Relaxed structures from a DFT study of the gas-phase oxidative addition Ru(PhEt) + SiH4 → RuH(PhEt)(SiH3); PhEt: ethylbenzene

They can include metastable forms and fragments. Learned potentials proposed many of the starting structures.

A free molecule (8 C, 14 H, 1 Ru and 1 Si atoms, singlet), relaxed in ωB97X-D3(BJ):
24
pbc="F F F"
Ru 0.733 0.418 1.286
C -2.193 -0.242 -2.132
H -1.521 -0.882 -2.726
H -2.761 0.392 -2.83
H -2.908 -0.901 -1.613
C -1.403 0.611 -1.135
H -0.703 1.276 -1.664
H -2.081 1.264 -0.564
C -0.619 -0.239 -0.166
C 0.709 -0.674 -0.503
H 1.146 -0.356 -1.453
C 1.465 -1.497 0.387
H 2.485 -1.795 0.139
C 0.904 -1.809 1.639
H 1.507 -2.335 2.383
C -0.441 -1.437 1.968
H -0.845 -1.695 2.949
C -1.209 -0.685 1.068
H -2.222 -0.373 1.328
H 0.13 1.906 1.29
Si 2.163 1.969 0.275
H 2.802 2.878 1.285
H 1.553 2.872 -0.751
H 3.31 1.332 -0.462
